Relaxed structures: La3SnO3

In La3SnO3, one O atom in 12 (site 3 of 3) was replaced by S, As or Se. All runs used one cell of 28 atoms, in which the atoms and the lattice relaxed.

La3SnO3 (P-1), relaxed in r2SCAN:
{"group": "P-1", "cell": {"a": 3.976, "b": 7.507, "c": 11.232, "alpha": 82.8, "beta": 79.81, "gamma": 74.64}, "sites": [["La", "2i", 0.1228, 0.6945, 0.0599], ["La", "2i", 0.126, 0.1482, 0.5998], ["La", "2i", 0.3446, 0.6067, 0.7042], ["O", "2i", 0.0625, 0.5678, 0.3072], ["O", "2i", 0.3087, 0.4761, 0.9066], ["O", "2i", 0.3353, 0.8147, 0.5146], ["Sn", "2i", 0.3847, 0.0571, 0.1734]]}

La3SnO3 (P-1), relaxed in PBEsol:
{"group": "P-1", "cell": {"a": 3.951, "b": 7.43, "c": 11.051, "alpha": 82.93, "beta": 79.7, "gamma": 74.58}, "sites": [["La", "2i", 0.1225, 0.6932, 0.0617], ["La", "2i", 0.1267, 0.1455, 0.6011], ["La", "2i", 0.3451, 0.6065, 0.7033], ["O", "2i", 0.0633, 0.5694, 0.3039], ["O", "2i", 0.3082, 0.4771, 0.9065], ["O", "2i", 0.3353, 0.8155, 0.5137], ["Sn", "2i", 0.3856, 0.0583, 0.1704]]}

La3SnO3 (P-1), relaxed in HSE06:
{"group": "P-1", "cell": {"a": 3.95, "b": 7.499, "c": 11.243, "alpha": 82.77, "beta": 79.88, "gamma": 74.73}, "sites": [["La", "2i", 0.1235, 0.6937, 0.0594], ["La", "2i", 0.1252, 0.1501, 0.5994], ["La", "2i", 0.3433, 0.6086, 0.7048], ["O", "2i", 0.0626, 0.5649, 0.3099], ["O", "2i", 0.3087, 0.4765, 0.9061], ["O", "2i", 0.335, 0.8152, 0.5147], ["Sn", "2i", 0.3862, 0.0554, 0.1721]]}

S substituting for O (site 3 of 3) in La3SnO3 (P-1), 1 in 12, relaxed in r2SCAN:
28
Lattice="-7.2305 -2.0259 -0.0003 -0.017 -8.0426 0.0315 0.6753 1.9694 11.1976" pbc="T T T"
La -2.124 -8.098 0.605
La -2.171 -3.973 0.671
O -3.267 -6.065 0.899
O -3.411 -1.987 1.046
Sn -6.708 -7.891 1.961
Sn -6.654 -4.198 2.009
La -4.013 -6.034 3.061
O -2.808 -8.09 3.222
O -2.853 -3.951 3.328
La -4.166 -1.966 3.277
La -0.769 -0.015 4.409
La -0.878 -4.034 4.544
O -5.647 -2 5.481
S -4.883 -6.192 5.69
O -1.074 -1.987 5.727
O -1.028 -6.083 5.799
La -5.857 -3.896 6.834
La -6.038 -8.264 7.058
La -2.69 -6.12 7.8
O -3.746 -3.987 7.931
La -2.435 -2.035 7.932
O -3.812 -0.147 8.014
Sn 0.1 -3.938 9.271
Sn 0.043 -0.177 9.367
O -3.185 -6.109 10.105
O -3.198 -2.036 10.173
La -4.343 -4.066 10.466
La -4.396 -0.047 10.525

S substituting for O (site 3 of 3) in La3SnO3 (P-1), 1 in 12, relaxed in PBEsol:
28
Lattice="-7.1488 -2.0148 0.0064 -0.0186 -7.9921 0.035 0.6593 1.9515 11.0061" pbc="T T T"
La -2.107 -8.049 0.611
La -2.156 -3.948 0.684
O -3.229 -6.027 0.889
O -3.378 -1.975 1.04
Sn -6.632 -7.844 1.898
Sn -6.576 -4.172 1.952
La -3.968 -5.993 3.034
O -2.782 -8.034 3.159
La -4.119 -1.952 3.25
O -2.822 -3.927 3.273
La -0.748 -0.016 4.321
La -0.845 -4.012 4.474
O -5.592 -1.982 5.38
S -4.882 -6.169 5.613
O -1.061 -1.972 5.627
O -1.029 -6.053 5.699
La -5.806 -3.873 6.725
La -5.999 -8.222 6.972
La -2.677 -6.092 7.65
O -3.704 -3.971 7.795
La -2.41 -2.027 7.786
O -3.775 -0.153 7.88
Sn 0.103 -3.915 9.141
Sn 0.041 -0.189 9.248
O -3.149 -6.079 9.936
O -3.162 -2.03 10.001
La -4.297 -4.048 10.285
La -4.353 -0.053 10.345

S substituting for O (site 3 of 3) in La3SnO3 (P-1), 1 in 12, relaxed in HSE06:
28
Lattice="-7.2379 -2.0189 -0.0053 -0.0222 -7.9961 0.0388 0.6877 1.9481 11.1798" pbc="T T T"
La -2.124 -8.054 0.602
La -2.189 -3.953 0.673
O -3.267 -6.038 0.906
O -3.418 -1.97 1.042
Sn -6.721 -7.813 1.958
Sn -6.671 -4.217 1.995
La -4.023 -6.001 3.06
O -2.814 -8.046 3.235
La -4.177 -1.945 3.257
O -2.876 -3.924 3.354
La -0.766 -0.018 4.403
La -0.897 -4.012 4.549
O -5.661 -1.986 5.47
S -4.868 -6.195 5.69
O -1.078 -1.972 5.71
O -1.025 -6.058 5.818
La -5.836 -3.89 6.793
La -6.056 -8.227 7.065
La -2.698 -6.102 7.785
O -3.731 -3.975 7.896
La -2.432 -2.033 7.919
O -3.815 -0.161 8.006
Sn 0.122 -3.867 9.256
Sn 0.07 -0.246 9.354
O -3.166 -6.088 10.087
O -3.191 -2.035 10.154
La -4.321 -4.056 10.45
La -4.383 -0.054 10.501

As substituting for O (site 3 of 3) in La3SnO3 (P-1), 1 in 12, relaxed in r2SCAN:
28
Lattice="-7.3329 -2.0733 0.0898 -0.0253 -8.2001 0.0456 0.5563 1.9894 10.9212" pbc="T T T"
La -2.226 -8.263 0.661
La -2.213 -4.034 0.745
O -3.339 -6.172 0.932
O -3.478 -2.032 1.1
Sn -6.876 -8.162 1.665
Sn -6.786 -4.177 1.86
La -4.086 -6.13 3.052
O -2.915 -8.255 3.214
O -2.934 -4.016 3.239
La -4.288 -2.017 3.258
La -0.837 -0.059 4.311
La -0.879 -4.12 4.398
O -5.907 -2.082 5.433
As -5.353 -6.311 5.564
O -1.104 -2.084 5.646
O -1.144 -6.19 5.673
La -6.075 -3.934 6.89
La -6.272 -8.489 7.055
La -2.904 -6.279 7.561
O -3.845 -4.051 7.771
La -2.503 -2.087 7.793
O -3.912 -0.224 7.808
Sn 0.153 -4.113 9.447
Sn 0.039 -0.102 9.381
O -3.312 -6.251 9.855
O -3.273 -2.099 9.96
La -4.452 -4.157 10.236
La -4.506 -0.086 10.282

As substituting for O (site 3 of 3) in La3SnO3 (P-1), 1 in 12, relaxed in PBEsol:
28
Lattice="-7.2455 -2.0498 0.0812 -0.0235 -8.1119 0.0492 0.562 1.9624 10.796" pbc="T T T"
La -2.191 -8.171 0.663
La -2.191 -3.989 0.746
O -3.29 -6.104 0.916
O -3.437 -2.006 1.087
Sn -6.784 -8.057 1.657
Sn -6.703 -4.145 1.803
La -4.035 -6.065 3.021
O -2.877 -8.161 3.169
O -2.906 -3.969 3.203
La -4.241 -1.987 3.234
La -0.808 -0.057 4.247
La -0.863 -4.083 4.354
O -5.823 -2.062 5.35
As -5.296 -6.253 5.508
O -1.121 -6.136 5.61
O -1.07 -2.058 5.581
La -6.007 -3.893 6.813
La -6.203 -8.41 6.988
La -2.86 -6.216 7.46
O -3.788 -4.017 7.673
La -2.467 -2.069 7.685
O -3.866 -0.221 7.713
Sn 0.162 -4.066 9.321
Sn 0.067 -0.119 9.32
O -3.253 -6.19 9.742
O -3.217 -2.08 9.838
La -4.385 -4.12 10.11
La -4.443 -0.086 10.159

As substituting for O (site 3 of 3) in La3SnO3 (P-1), 1 in 12, relaxed in HSE06:
28
Lattice="-7.3294 -2.0669 0.0946 -0.0274 -8.1673 0.0491 0.5504 1.9769 10.9096" pbc="T T T"
La -2.226 -8.229 0.663
La -2.218 -4.02 0.748
O -3.337 -6.15 0.938
O -3.477 -2.021 1.101
Sn -6.873 -8.122 1.659
Sn -6.786 -4.176 1.848
La -4.081 -6.104 3.051
O -2.917 -8.224 3.222
O -2.938 -3.999 3.239
La -4.286 -2.008 3.235
La -0.839 -0.067 4.317
La -0.88 -4.105 4.399
O -5.929 -2.077 5.451
As -5.362 -6.298 5.555
O -1.112 -2.083 5.643
O -1.154 -6.165 5.672
La -6.073 -3.924 6.887
La -6.286 -8.46 7.06
La -2.919 -6.262 7.557
O -3.847 -4.038 7.764
La -2.505 -2.081 7.799
O -3.914 -0.231 7.803
Sn 0.045 -0.108 9.388
Sn 0.153 -4.09 9.453
O -3.311 -6.232 9.845
O -3.272 -2.094 9.952
La -4.443 -4.146 10.228
La -4.502 -0.088 10.268

Se substituting for O (site 3 of 3) in La3SnO3 (P-1), 1 in 12, relaxed in r2SCAN:
28
Lattice="-7.2284 -2.0347 0.0188 -0.0282 -8.0362 0.042 0.6532 1.9534 11.3127" pbc="T T T"
La -2.12 -8.104 0.631
La -2.16 -3.962 0.672
O -3.254 -6.059 0.882
O -3.415 -1.99 1.066
Sn -6.721 -7.9 2
Sn -6.664 -4.19 2.046
La -4.009 -6.016 3.021
O -2.807 -8.084 3.225
O -2.856 -3.939 3.341
La -4.167 -1.956 3.295
La -0.786 -0.019 4.474
La -0.902 -4.042 4.593
O -5.699 -2.027 5.6
Se -4.858 -6.243 5.722
O -1.091 -2.001 5.794
O -1.026 -6.081 5.885
La -5.904 -3.901 6.96
La -6.097 -8.304 7.209
La -2.701 -6.136 7.946
La -2.473 -2.054 8.038
O -3.779 -4.007 8.062
O -3.837 -0.166 8.149
Sn 0.076 -3.945 9.382
Sn 0.009 -0.202 9.482
O -3.21 -6.124 10.237
O -3.216 -2.052 10.287
La -4.368 -4.077 10.583
La -4.414 -0.063 10.647

Se substituting for O (site 3 of 3) in La3SnO3 (P-1), 1 in 12, relaxed in PBEsol:
28
Lattice="-7.1495 -2.0296 0.0201 -0.0372 -7.9826 0.0581 0.6524 1.9175 11.1131" pbc="T T T"
La -2.105 -8.057 0.638
La -2.159 -3.933 0.69
O -3.216 -6.025 0.872
O -3.39 -1.973 1.06
Sn -6.652 -7.826 1.943
Sn -6.588 -4.198 1.995
La -3.953 -5.968 3
O -2.778 -8.027 3.168
O -2.835 -3.903 3.304
La -4.129 -1.93 3.271
La -0.757 -0.029 4.377
La -0.876 -4.027 4.539
O -5.635 -2.016 5.475
Se -4.862 -6.268 5.643
O -1.065 -1.986 5.697
O -1.032 -6.064 5.804
La -5.829 -3.894 6.822
La -6.07 -8.286 7.145
La -2.687 -6.133 7.792
O -3.723 -4.011 7.909
La -2.436 -2.062 7.886
O -3.799 -0.196 8.01
Sn 0.092 -3.911 9.248
Sn 0.019 -0.261 9.357
O -3.165 -6.115 10.067
O -3.175 -2.062 10.11
La -4.31 -4.078 10.396
La -4.365 -0.086 10.462

Se substituting for O (site 3 of 3) in La3SnO3 (P-1), 1 in 12, relaxed in HSE06:
28
Lattice="-7.2437 -2.0397 0.0157 -0.0465 -7.9906 0.0631 0.6719 1.914 11.2915" pbc="T T T"
La -2.124 -8.064 0.64
La -2.188 -3.947 0.685
O -3.258 -6.039 0.899
O -3.423 -1.972 1.065
Sn -6.744 -7.814 2.004
Sn -6.687 -4.235 2.046
La -4.02 -5.977 3.035
O -2.813 -8.039 3.235
La -4.175 -1.922 3.274
O -2.89 -3.908 3.386
La -0.774 -0.032 4.465
La -0.923 -4.032 4.613
O -5.733 -2.024 5.605
Se -4.878 -6.323 5.722
O -1.105 -1.993 5.766
O -1.051 -6.073 5.927
La -5.871 -3.925 6.895
La -6.165 -8.298 7.265
La -2.735 -6.15 7.934
O -3.761 -4.022 8.013
La -2.476 -2.07 8.023
O -3.857 -0.206 8.153
Sn 0.106 -3.844 9.366
Sn 0.041 -0.34 9.469
O -3.191 -6.128 10.226
O -3.213 -2.073 10.272
La -4.345 -4.089 10.575
La -4.4 -0.089 10.628
